Relaxed structures from a DFT study of interstitial H in amorphous Ga-Zn oxide (Ga:Zn = 2:1)

They can include metastable forms and reference structures, such as a clean host or a free molecule. Learned potentials proposed many of the starting structures, and made any amorphous part.

A periodic cell (Ga48HO96Zn24, charge -1), relaxed in r2SCAN:
169
Lattice="12.7739 0 0 0 12.7739 0 0 0 12.7739" pbc="T T T"
O 5.313 9.985 0.003
Ga 8.98 1.647 0.113
Ga 0.928 4.502 0.139
O 7.105 4.907 0.354
O 2.823 11.596 0.445
Ga 4.668 11.709 0.377
Ga 9.084 11.472 0.518
Ga 3.636 5.536 0.581
Ga 4.214 8.522 0.723
Zn 3.507 2.852 1.03
O 10.804 7.864 1
O 0.075 9.998 1.068
Ga 1.958 10.034 1.059
O 9.846 0.242 1.244
O 12.687 0.786 1.206
Ga 11.518 6.208 1.25
Ga 7.071 9.016 1.194
Zn 1.713 0.137 1.382
O 7.927 2.426 1.498
O 2.228 4.556 1.518
O 7.754 10.693 1.504
Zn 8.387 5.87 1.66
Ga 6.56 3.781 1.758
O 12.663 3.807 1.815
O 3.002 1.35 1.912
O 10.136 5.076 1.861
O 5.356 12.354 1.937
O 8.21 7.758 2.008
O 5.585 8.387 2.096
Ga 11.281 0.639 2.336
O 3.024 8.93 2.261
O 4.272 5.89 2.401
O 5.1 2.977 2.454
Ga 9.798 8.435 2.502
O 10.415 10.127 2.479
O 12.663 6.448 2.638
O 1.354 11.402 2.733
Ga 11.113 3.801 2.794
Ga 12.304 10.582 2.793
Zn 4.542 1.086 3.033
O 7.093 5.137 2.977
Ga 8.555 1.743 3.129
O 10.413 2.12 3.098
Ga 1.07 4.634 3.089
Zn 3.008 7.18 3.235
Ga 6.567 11.849 3.223
Zn 6.043 6.902 3.414
O 8.202 12.738 3.478
Zn 4.116 4.325 3.608
O 11.516 12.124 3.582
Zn 4.58 9.45 3.666
Zn 9.603 11.401 3.763
O 2.324 3.515 3.991
O 10.235 7.439 4.037
Ga 12.111 7.382 4.112
O 12.72 9.195 4.058
O 6.26 10.296 4.067
O 1.775 6.065 4.188
O 12.062 4.243 4.335
Ga 2.183 11.884 4.276
O 5.626 0.297 4.516
O 7.832 2.577 4.553
O 4.403 7.602 4.607
O 2.946 0.707 4.798
Zn 7.233 4.397 4.795
O 3.405 10.62 4.793
O 7.306 7.588 4.853
O 5.28 4.46 5.186
Ga 2.169 2.311 5.302
O 9.061 10.412 5.285
Ga 8.918 6.978 5.382
Zn 7.321 9.486 5.422
Zn 7.112 1.068 5.518
O 0.835 11.639 5.55
O 0.415 1.767 5.747
Ga 0.246 9.889 5.747
O 8.757 5.157 5.802
Ga 12.129 3.313 5.911
Ga 1.173 5.926 5.885
O 12.41 7.005 5.903
Zn 4.431 0.337 6.136
Ga 4.191 7.179 6.352
Ga 12.73 0.148 6.519
Ga 3.242 10.289 6.581
O 10.923 12.678 6.588
O 8.299 0.18 6.724
O 10.507 2.84 6.685
O 3.246 2.858 6.731
Ga 5.015 3.462 6.668
O 0.744 4.347 6.67
Ga 10.058 10.98 6.692
O 1.646 9.324 6.779
O 11.559 9.914 6.766
O 5.721 1.698 6.942
O 9.431 7.814 6.949
H 11.565 5.655 7.009
O 2.473 6.641 6.966
O 4.16 8.883 7.23
Ga 9.704 1.214 7.269
Ga 9.351 4.353 7.366
Zn 11.285 8.075 7.357
O 6.873 9.711 7.424
O 3.414 11.926 7.41
O 5.401 6.712 7.622
O 11.137 5.148 7.724
O 6.189 4.057 7.963
Zn 7.509 11.628 8.014
Zn 2.189 3.718 8.09
Ga 1.732 7.995 8.091
O 8.516 2.678 8.269
Ga 8.424 8.752 8.257
O 9.165 10.592 8.259
O 0.463 12.672 8.284
Ga 5.611 8.563 8.374
Ga 6.618 2.167 8.589
O 8.605 5.441 8.739
Ga 6.702 5.789 8.661
O 12.714 8.071 8.672
O 0.612 2.855 8.814
Ga 2.185 12.084 8.843
Ga 12.274 4.261 9.015
O 10.288 0.915 9.098
O 6.934 0.316 9.188
O 7.094 7.677 9.156
O 3.195 4.561 9.504
O 1.93 10.416 9.55
O 2.588 7.598 9.646
Ga 11.799 12.694 9.572
O 9.563 8.369 9.693
Ga 9.563 2.437 9.842
O 0.467 5.635 9.769
O 2.706 0.715 9.886
Zn 0.113 9.8 9.857
O 11.423 10.978 9.855
O 10.847 3.705 10.034
Ga 9.694 6.505 9.961
O 4.971 9.306 9.974
O 5.528 2.415 10.065
Ga 12.023 7.032 10.244
Zn 1.273 1.918 10.341
Ga 2.252 5.912 10.3
Zn 9.669 10.234 10.345
Zn 4.448 0.945 10.446
O 6.336 5.259 10.514
Zn 4.664 4.028 10.638
Zn 3.104 9.236 10.643
O 7.571 10.675 10.61
Ga 7.048 12.43 10.896
O 12.565 0.73 10.996
O 8.352 2.675 11.241
Ga 6.318 9.471 11.188
O 12.433 8.515 11.318
Ga 7.73 4.408 11.429
O 9.155 5.561 11.527
O 5.358 12.575 11.66
Zn 10.682 4.371 11.907
O 0.908 2.887 12.036
Zn 6.306 6.561 12.043
O 8.369 0.067 12.088
O 2.151 5.707 12.093
O 7.194 8.24 12.238
O 10.127 10.339 12.305
Ga 12.282 1.754 12.486
O 12.15 5.5 12.468
O 2.676 8.978 12.478
O 4.396 3.984 12.583
O 4.539 6.957 12.57
O 10.622 2.542 12.662
Ga 11.541 9.238 12.74

A periodic cell (Ga48HO96Zn24, charge -1), relaxed in HSE06:
169
Lattice="12.7739 0 0 0 12.7739 0 0 0 12.7739" pbc="T T T"
O 5.307 9.989 0
Ga 8.981 1.646 0.109
Ga 0.926 4.502 0.139
O 7.107 4.897 0.347
Ga 4.669 11.707 0.387
Ga 9.083 11.472 0.495
O 2.829 11.581 0.465
Ga 3.634 5.531 0.575
Ga 4.226 8.521 0.723
Zn 3.491 2.864 1.036
O 10.82 7.857 1.004
O 0.089 9.99 1.081
Ga 1.966 10.017 1.051
O 9.843 0.238 1.233
O 12.684 0.791 1.202
Ga 7.087 9 1.186
Ga 11.529 6.201 1.267
Zn 1.71 0.125 1.395
O 7.927 2.419 1.492
O 2.227 4.546 1.512
O 7.782 10.664 1.475
Ga 6.566 3.776 1.749
Zn 8.394 5.854 1.658
O 12.665 3.82 1.826
O 3.017 1.331 1.887
O 10.147 5.076 1.88
O 5.373 12.348 1.938
O 8.225 7.745 1.991
O 5.598 8.39 2.091
Ga 11.278 0.631 2.323
O 3.034 8.927 2.255
O 5.104 2.98 2.437
O 4.261 5.886 2.393
Ga 9.806 8.421 2.496
O 10.435 10.102 2.495
O 12.661 6.455 2.656
Ga 11.119 3.795 2.804
Ga 12.314 10.577 2.803
O 1.349 11.41 2.754
Zn 4.556 1.092 3.006
O 7.09 5.13 2.965
Ga 8.561 1.728 3.115
O 10.412 2.115 3.075
Ga 1.08 4.62 3.091
Zn 3.012 7.173 3.233
Ga 6.547 11.866 3.26
Zn 6.049 6.911 3.411
O 8.196 12.728 3.461
Zn 4.126 4.323 3.605
O 11.508 12.119 3.564
Zn 4.571 9.449 3.674
Zn 9.599 11.387 3.747
O 2.329 3.501 3.987
O 10.233 7.44 4.042
Ga 12.104 7.391 4.119
O 12.729 9.195 4.073
O 6.245 10.305 4.079
O 1.781 6.045 4.183
O 12.062 4.223 4.342
Ga 2.174 11.888 4.293
O 5.621 0.311 4.52
O 7.843 2.566 4.534
O 4.4 7.599 4.609
O 2.933 0.709 4.814
Zn 7.246 4.384 4.779
O 7.318 7.594 4.845
O 3.392 10.624 4.809
O 5.294 4.433 5.178
Ga 2.166 2.316 5.311
O 9.056 10.434 5.29
Ga 8.918 6.975 5.382
Zn 7.325 9.491 5.421
Zn 7.109 1.087 5.523
O 0.825 11.645 5.562
O 0.416 1.772 5.768
O 8.755 5.158 5.803
Ga 0.254 9.894 5.756
Ga 12.129 3.314 5.923
Ga 1.174 5.923 5.874
O 12.413 6.996 5.899
Zn 4.417 0.351 6.143
Ga 4.184 7.199 6.356
Ga 12.726 0.153 6.53
Ga 3.24 10.296 6.595
O 10.922 12.675 6.602
O 8.294 0.199 6.734
O 10.503 2.839 6.688
O 3.248 2.873 6.73
Ga 5.017 3.464 6.669
O 0.749 4.35 6.663
O 11.555 9.909 6.75
Ga 10.062 10.978 6.693
O 1.645 9.34 6.803
O 5.717 1.703 6.945
O 2.462 6.663 6.949
O 9.428 7.815 6.944
H 11.579 5.648 7.008
O 4.174 8.896 7.222
Ga 9.707 1.216 7.276
Zn 11.284 8.076 7.346
Ga 9.354 4.354 7.362
O 6.878 9.707 7.429
O 3.408 11.929 7.422
O 5.389 6.712 7.617
O 11.147 5.135 7.711
O 6.185 4.058 7.962
Zn 7.52 11.634 8.019
Zn 2.191 3.731 8.093
Ga 1.713 7.989 8.09
O 8.51 2.682 8.274
Ga 8.423 8.75 8.251
O 9.166 10.587 8.253
O 0.461 12.683 8.292
Ga 5.618 8.558 8.37
Ga 6.616 2.165 8.589
O 8.607 5.44 8.727
Ga 6.7 5.786 8.651
O 12.706 8.079 8.672
O 0.616 2.883 8.829
Ga 2.18 12.093 8.853
Ga 12.27 4.276 9.028
O 10.291 0.93 9.099
O 7.097 7.659 9.127
O 6.923 0.315 9.196
O 3.189 4.581 9.508
O 2.573 7.601 9.639
O 1.926 10.437 9.573
Ga 11.793 12.7 9.574
O 9.544 8.365 9.693
Ga 9.56 2.447 9.838
O 0.461 5.652 9.774
O 11.421 10.988 9.849
O 2.705 0.717 9.895
Zn 0.112 9.81 9.868
O 5.515 2.413 10.05
O 10.843 3.71 10.03
Ga 9.681 6.503 9.955
O 4.983 9.289 9.973
Ga 12.015 7.046 10.238
Zn 1.263 1.917 10.343
Ga 2.243 5.921 10.307
Zn 9.68 10.221 10.348
Zn 4.452 0.937 10.451
O 6.344 5.254 10.505
Zn 4.664 4.03 10.629
Zn 3.107 9.235 10.634
O 7.565 10.68 10.622
Ga 7.044 12.431 10.901
O 12.556 0.735 10.995
O 8.354 2.68 11.237
Ga 6.312 9.483 11.197
O 12.423 8.52 11.319
Ga 7.729 4.406 11.425
O 9.15 5.555 11.516
O 5.359 12.574 11.671
Zn 10.683 4.376 11.901
O 0.899 2.888 12.041
Zn 6.294 6.555 12.032
O 8.369 0.072 12.081
O 2.145 5.709 12.097
O 7.175 8.236 12.23
O 10.151 10.345 12.308
Ga 12.278 1.754 12.485
O 12.148 5.491 12.486
O 2.69 8.974 12.475
O 10.619 2.538 12.648
O 4.383 3.985 12.572
O 4.537 6.953 12.58
Ga 11.55 9.235 12.754

A periodic cell (Ga48HO96Zn24, charge -1), relaxed in r2SCAN:
169
Lattice="12.7739 0 0 0 12.7739 0 0 0 12.7739" pbc="T T T"
Ga 8.947 1.744 0.113
Ga 0.912 4.525 0.128
O 7.124 4.97 0.342
O 2.762 11.577 0.425
Ga 4.601 11.716 0.367
Ga 3.644 5.546 0.559
Ga 8.944 11.614 0.603
Ga 4.21 8.545 0.717
Zn 3.455 2.901 1.05
O 10.78 7.911 0.976
O 0.015 9.981 1.03
Ga 1.907 10.021 1.044
O 12.62 0.784 1.186
Ga 11.518 6.253 1.227
O 9.74 0.359 1.316
Ga 7.094 9.027 1.279
Zn 1.649 0.135 1.357
O 7.871 2.494 1.491
O 2.224 4.587 1.495
O 7.677 10.742 1.592
Ga 6.471 3.814 1.706
Zn 8.382 5.88 1.731
O 3.009 1.304 1.787
O 12.649 3.823 1.818
O 10.136 5.128 1.856
O 5.324 12.356 1.907
O 8.225 7.78 2.096
O 5.575 8.414 2.118
O 3.016 8.938 2.245
Ga 11.238 0.702 2.356
O 4.274 5.91 2.385
O 5.044 3.002 2.468
Ga 9.847 8.425 2.547
O 12.698 6.482 2.589
O 10.379 10.143 2.552
O 1.3 11.385 2.703
Ga 11.107 3.857 2.824
Ga 12.267 10.588 2.8
Zn 4.475 1.088 3.002
O 7.026 5.149 2.956
Ga 8.515 1.762 3.113
O 10.364 2.19 3.097
Ga 1.057 4.641 3.088
Zn 3.032 7.203 3.232
Ga 6.539 11.856 3.19
Zn 6.039 6.903 3.41
O 8.174 12.744 3.542
Zn 4.064 4.354 3.606
O 11.489 12.164 3.578
Zn 4.582 9.475 3.655
O 2.311 3.477 3.921
Zn 9.611 11.439 3.882
O 10.302 7.388 4.044
O 12.703 9.192 4.046
Ga 12.191 7.345 4.124
O 6.256 10.325 4.104
O 1.815 6.071 4.154
O 12.055 4.327 4.344
Ga 2.101 11.873 4.267
O 5.533 0.294 4.468
O 7.669 2.532 4.509
O 4.476 7.604 4.622
O 3.41 10.66 4.739
O 2.77 0.731 4.775
Zn 7.147 4.356 4.751
O 7.343 7.572 4.868
O 5.193 4.513 5.236
Ga 1.984 2.392 5.32
Ga 8.962 6.905 5.34
Zn 7.414 9.465 5.304
O 9.14 10.367 5.395
Zn 7.073 0.966 5.486
O 0.767 11.554 5.545
O 0.238 1.821 5.723
O 8.723 5.096 5.661
Ga 0.258 9.754 5.785
Ga 1.303 5.899 5.889
O 12.629 7.079 5.903
Ga 11.997 3.486 6.012
Zn 4.298 0.383 6.062
O 10.266 2.634 6.334
Ga 12.711 0.159 6.436
Ga 4.362 7.156 6.368
O 1.007 4.213 6.463
Ga 3.293 10.3 6.521
Ga 4.912 3.317 6.574
O 10.928 12.54 6.645
O 8.241 0.064 6.723
O 3.204 2.648 6.731
O 1.769 9.27 6.694
Ga 10.231 10.811 6.799
O 5.701 1.612 6.904
O 2.67 6.585 6.95
O 9.516 7.715 6.911
O 11.626 9.657 6.883
Ga 9.656 1.117 7.182
Ga 9.386 4.199 7.151
O 4.22 8.886 7.226
O 11.231 4.697 7.35
O 6.924 9.646 7.447
O 3.451 11.909 7.391
Zn 11.448 7.648 7.481
O 5.691 6.871 7.728
O 5.946 3.925 7.957
Ga 8.497 8.745 8.021
Zn 2.153 3.636 8.074
Ga 1.963 7.997 8.057
Zn 7.601 11.578 8.081
O 8.407 2.618 8.211
O 0.543 12.761 8.194
Ga 5.637 8.661 8.392
O 9.259 10.41 8.369
O 8.453 5.267 8.493
Ga 6.563 2.07 8.562
Ga 6.606 5.491 8.572
O 0.247 8.213 8.697
O 0.517 2.883 8.799
Ga 2.22 12.128 8.81
Ga 12.172 4.338 8.926
O 10.297 1.033 9.01
O 6.921 0.259 9.185
O 10.9 6.822 9.296
Ga 11.877 0.163 9.446
O 3.202 4.458 9.487
O 7.942 7.811 9.481
O 1.978 10.458 9.549
O 0.513 5.645 9.56
O 2.845 7.511 9.588
Zn 0.056 9.983 9.592
O 11.433 11.227 9.603
Ga 9.499 2.521 9.745
Ga 9.208 6.458 9.745
O 2.688 0.786 9.851
O 10.779 3.779 10.005
O 5.117 9.167 10.042
O 5.592 2.38 10.128
Ga 2.249 5.859 10.221
Zn 1.273 2.025 10.33
Ga 12.408 7.297 10.308
Zn 9.878 10.416 10.412
Zn 4.402 0.979 10.471
O 6.338 5.301 10.466
Zn 3.089 9.175 10.628
O 7.621 10.736 10.639
Zn 4.64 3.973 10.665
O 11.507 8.96 10.943
Ga 6.999 12.467 10.921
O 12.574 0.798 10.978
O 8.343 2.715 11.216
Ga 6.422 9.523 11.273
Ga 7.694 4.415 11.433
O 9.116 5.59 11.381
H 0.692 7.477 11.433
O 5.285 12.538 11.626
Zn 10.659 4.413 11.848
O 2.209 5.606 12.018
O 0.922 2.895 12.066
Zn 6.319 6.6 12.071
O 8.234 0.167 12.169
O 7.244 8.263 12.325
O 10.026 10.563 12.385
Ga 12.259 1.795 12.479
O 12.12 5.496 12.455
O 2.659 8.968 12.465
O 4.493 3.993 12.628
O 4.549 6.98 12.572
O 10.603 2.594 12.651
Ga 11.393 9.358 12.719
O 5.294 10 12.768

A periodic cell (Ga48HO96Zn24, charge -1), relaxed in HSE06:
169
Lattice="12.7739 0 0 0 12.7739 0 0 0 12.7739" pbc="T T T"
Ga 8.948 1.74 0.103
Ga 0.906 4.519 0.136
O 7.121 4.956 0.331
O 2.773 11.565 0.447
Ga 4.606 11.709 0.371
Ga 3.635 5.537 0.552
Ga 8.94 11.614 0.591
Ga 4.214 8.539 0.721
Zn 3.445 2.903 1.047
O 10.799 7.908 0.979
O 0.03 9.983 1.045
Ga 1.918 10.01 1.046
O 12.621 0.786 1.182
Ga 11.526 6.248 1.241
O 9.737 0.356 1.309
Ga 7.099 9.014 1.273
Zn 1.654 0.128 1.374
O 7.878 2.486 1.483
O 2.222 4.576 1.494
O 7.691 10.723 1.574
Ga 6.489 3.808 1.703
Zn 8.387 5.873 1.723
O 3.025 1.293 1.775
O 12.652 3.832 1.83
O 10.145 5.13 1.873
O 5.354 12.355 1.893
O 8.242 7.774 2.074
O 5.583 8.408 2.114
O 3.025 8.933 2.245
Ga 11.237 0.695 2.343
O 5.055 3.002 2.441
O 4.265 5.9 2.378
Ga 9.855 8.417 2.54
O 12.694 6.488 2.605
O 10.398 10.124 2.565
O 1.303 11.393 2.723
Ga 11.111 3.854 2.83
Ga 12.279 10.587 2.811
O 7.031 5.144 2.943
Zn 4.51 1.091 2.966
Ga 8.528 1.744 3.095
O 10.37 2.185 3.077
Ga 1.063 4.631 3.096
Zn 3.036 7.189 3.233
Ga 6.538 11.856 3.197
Zn 6.039 6.904 3.409
O 8.176 12.733 3.525
Zn 4.073 4.34 3.597
O 11.486 12.162 3.563
Zn 4.574 9.471 3.664
O 2.311 3.47 3.927
Zn 9.617 11.428 3.876
O 10.302 7.394 4.045
Ga 12.187 7.358 4.13
O 12.714 9.196 4.059
O 6.249 10.325 4.097
O 1.813 6.059 4.154
O 12.056 4.312 4.348
Ga 2.098 11.874 4.286
O 5.536 0.295 4.461
O 7.691 2.519 4.487
O 4.472 7.598 4.629
Zn 7.167 4.341 4.734
O 2.76 0.728 4.799
O 3.402 10.661 4.76
O 7.354 7.579 4.853
O 5.216 4.469 5.213
Ga 1.986 2.391 5.327
Ga 8.962 6.908 5.337
Zn 7.412 9.471 5.3
O 9.13 10.389 5.406
Zn 7.074 0.977 5.478
O 0.76 11.56 5.556
O 0.243 1.826 5.744
O 8.726 5.101 5.66
Ga 0.263 9.762 5.795
Ga 1.296 5.901 5.884
O 12.628 7.079 5.901
Ga 11.999 3.486 6.015
Zn 4.298 0.383 6.059
O 10.266 2.639 6.342
Ga 12.711 0.164 6.447
Ga 4.344 7.186 6.379
O 1.001 4.223 6.469
Ga 3.288 10.308 6.539
Ga 4.917 3.314 6.571
O 8.24 0.084 6.729
O 3.205 2.671 6.729
O 1.765 9.287 6.72
O 10.931 12.542 6.655
Ga 10.228 10.816 6.804
O 5.702 1.612 6.901
O 2.653 6.609 6.94
O 9.503 7.725 6.903
O 11.614 9.657 6.86
Ga 9.389 4.204 7.146
Ga 9.661 1.122 7.185
O 4.236 8.904 7.223
O 11.23 4.688 7.356
O 3.448 11.913 7.403
Zn 11.436 7.667 7.476
O 6.926 9.645 7.45
O 5.677 6.872 7.725
O 5.941 3.927 7.951
Ga 8.495 8.751 8.02
Zn 2.155 3.652 8.075
Ga 1.931 7.991 8.062
Zn 7.605 11.585 8.075
O 8.402 2.622 8.218
O 0.543 12.772 8.201
Ga 5.645 8.659 8.393
O 9.257 10.409 8.371
O 8.445 5.27 8.478
Ga 6.564 2.065 8.558
Ga 6.6 5.492 8.561
O 0.228 8.232 8.701
O 0.531 2.892 8.815
Ga 2.219 12.14 8.819
Ga 12.177 4.33 8.924
O 10.303 1.048 9.007
O 6.912 0.253 9.192
O 10.87 6.867 9.301
Ga 11.874 0.167 9.445
O 3.185 4.486 9.492
O 0.496 5.657 9.544
O 7.925 7.802 9.46
O 2.815 7.519 9.588
Zn 0.071 9.998 9.633
O 1.98 10.482 9.574
O 11.435 11.234 9.589
Ga 9.497 2.528 9.741
Ga 9.19 6.454 9.735
O 2.693 0.784 9.864
O 10.777 3.783 9.994
O 5.122 9.159 10.039
O 5.577 2.38 10.107
Ga 2.221 5.87 10.233
Zn 1.271 2.017 10.34
Ga 12.391 7.309 10.295
Zn 9.907 10.415 10.424
Zn 4.414 0.965 10.475
O 6.342 5.296 10.454
Zn 4.633 3.977 10.645
Zn 3.092 9.178 10.628
O 7.616 10.729 10.659
Ga 7.001 12.457 10.923
O 12.566 0.797 10.976
O 11.539 8.986 10.965
O 8.345 2.718 11.21
Ga 6.413 9.521 11.278
Ga 7.688 4.41 11.424
O 9.108 5.579 11.363
H 0.672 7.444 11.434
O 5.292 12.531 11.633
Zn 10.659 4.412 11.837
O 2.189 5.608 12.026
O 0.912 2.892 12.074
Zn 6.3 6.587 12.065
O 8.238 0.167 12.162
O 7.222 8.253 12.321
O 10.043 10.569 12.396
Ga 12.256 1.788 12.476
O 12.114 5.482 12.475
O 2.665 8.966 12.469
O 10.601 2.584 12.633
O 4.466 3.993 12.605
O 4.538 6.973 12.581
Ga 11.405 9.365 12.74
O 5.287 9.995 12.768

A periodic cell (Ga48HO96Zn24, charge -1), relaxed in r2SCAN:
169
Lattice="12.7739 0 0 0 12.7739 0 0 0 12.7739" pbc="T T T"
Ga 8.987 1.609 0.136
Ga 0.94 4.492 0.117
O 7.125 4.889 0.36
O 2.83 11.577 0.428
Ga 4.677 11.72 0.398
Ga 9.128 11.439 0.531
Ga 3.652 5.535 0.551
Ga 4.243 8.518 0.706
Zn 3.526 2.858 1.003
O 10.819 7.843 0.98
Ga 1.976 10.018 1.039
O 0.098 9.988 1.066
O 12.677 0.766 1.208
Ga 7.108 8.992 1.185
O 9.827 0.221 1.293
Ga 11.547 6.188 1.256
Zn 1.708 0.12 1.366
O 7.914 2.397 1.495
O 2.248 4.541 1.478
O 7.789 10.654 1.47
Zn 8.41 5.844 1.689
O 3.037 1.315 1.814
Ga 6.565 3.76 1.771
O 12.664 3.826 1.832
O 10.161 5.068 1.875
O 8.238 7.735 2.01
O 5.335 12.341 1.978
O 5.611 8.389 2.079
O 3.052 8.94 2.246
Ga 11.28 0.648 2.358
O 5.086 2.982 2.445
O 4.288 5.888 2.368
Ga 9.827 8.426 2.489
O 10.43 10.122 2.467
O 12.719 6.477 2.605
O 1.348 11.432 2.736
Ga 12.321 10.602 2.79
Ga 11.133 3.805 2.858
O 7.089 5.135 2.974
Zn 4.474 1.109 3.059
Ga 8.549 1.722 3.135
O 10.397 2.127 3.091
Ga 1.113 4.606 3.075
Zn 3.025 7.183 3.191
Ga 6.491 11.898 3.328
Zn 6.045 6.904 3.394
O 8.169 12.72 3.524
Zn 4.111 4.331 3.6
O 11.496 12.119 3.592
Zn 4.556 9.478 3.654
Zn 9.58 11.378 3.76
O 2.353 3.456 3.926
O 10.277 7.436 4.038
O 12.754 9.21 4.029
O 1.848 6.029 4.143
Ga 12.168 7.396 4.076
O 6.236 10.301 4.105
Ga 2.151 11.939 4.29
O 12.07 4.273 4.38
O 7.737 2.57 4.5
O 5.545 0.341 4.555
O 4.425 7.617 4.568
O 2.835 0.785 4.823
Zn 7.21 4.396 4.791
O 3.377 10.655 4.774
O 7.333 7.561 4.855
O 5.26 4.484 5.196
Ga 8.951 6.933 5.335
O 9.079 10.33 5.272
Ga 2.044 2.444 5.381
Zn 7.316 9.458 5.418
Zn 7.082 1.079 5.527
O 0.804 11.628 5.555
Ga 0.269 9.86 5.741
O 0.309 1.814 5.811
O 8.764 5.117 5.774
Ga 1.225 5.884 5.841
O 12.545 7.041 5.838
Ga 12.051 3.449 6.05
Zn 4.308 0.507 6.185
Ga 4.188 7.214 6.31
O 10.325 2.601 6.357
Ga 12.723 0.162 6.51
O 1.051 4.197 6.467
Ga 3.262 10.338 6.566
O 10.94 12.523 6.613
O 8.247 0.134 6.712
Ga 5.035 3.467 6.671
O 11.554 9.72 6.717
Ga 10.11 10.833 6.68
O 3.32 2.724 6.76
O 1.672 9.368 6.807
O 2.49 6.669 6.928
O 5.773 1.725 6.967
O 9.432 7.629 7.031
Ga 9.72 1.072 7.194
Ga 9.466 4.131 7.198
O 4.204 8.925 7.174
Zn 11.368 7.844 7.254
O 6.905 9.679 7.435
O 3.411 11.96 7.425
O 11.301 4.635 7.466
O 5.351 6.718 7.611
H 8.966 6.341 7.883
O 6.219 4.082 7.958
Zn 7.534 11.604 8.024
Zn 2.248 3.691 8.082
Ga 1.747 7.993 8.059
O 8.533 2.751 8.313
Ga 8.437 8.746 8.287
O 9.192 10.536 8.251
O 0.471 12.668 8.282
Ga 5.611 8.554 8.356
O 8.754 5.591 8.526
Ga 6.661 2.162 8.602
Ga 6.633 5.788 8.637
O 12.732 8.031 8.651
O 0.673 2.851 8.814
Ga 2.186 12.083 8.855
O 10.305 0.907 9.038
Ga 12.248 4.189 9.017
O 7.1 7.612 9.103
O 7.004 0.324 9.203
O 3.258 4.578 9.461
Ga 11.806 12.678 9.548
O 2.587 7.589 9.623
O 1.935 10.415 9.567
O 0.478 5.583 9.735
Ga 9.586 2.404 9.837
O 9.503 8.359 9.777
Zn 0.119 9.786 9.822
O 11.427 10.959 9.822
O 2.716 0.692 9.927
O 4.987 9.27 9.967
O 5.545 2.408 10.056
O 10.881 3.643 10.117
Ga 9.781 6.551 10.084
Ga 12.112 7.01 10.219
Zn 1.274 1.896 10.346
Ga 2.27 5.892 10.259
Zn 9.686 10.238 10.363
Zn 4.461 0.942 10.468
O 6.402 5.233 10.488
Zn 4.682 4.017 10.626
Zn 3.107 9.218 10.636
O 7.572 10.668 10.578
Ga 7.077 12.429 10.909
O 12.538 0.725 10.984
O 8.368 2.626 11.249
Ga 6.317 9.483 11.197
O 12.466 8.499 11.298
Ga 7.726 4.339 11.46
O 9.158 5.497 11.487
O 5.394 12.591 11.686
O 0.901 2.867 12.039
Zn 10.693 4.325 11.962
Zn 6.337 6.544 12.03
O 8.431 0.029 12.074
O 2.166 5.687 12.052
O 7.206 8.232 12.22
O 10.183 10.334 12.299
Ga 12.276 1.733 12.488
O 12.158 5.489 12.457
O 4.567 6.951 12.541
O 2.689 8.944 12.469
O 4.428 3.989 12.556
O 10.621 2.514 12.716
Ga 11.582 9.214 12.734
O 5.311 9.995 12.759
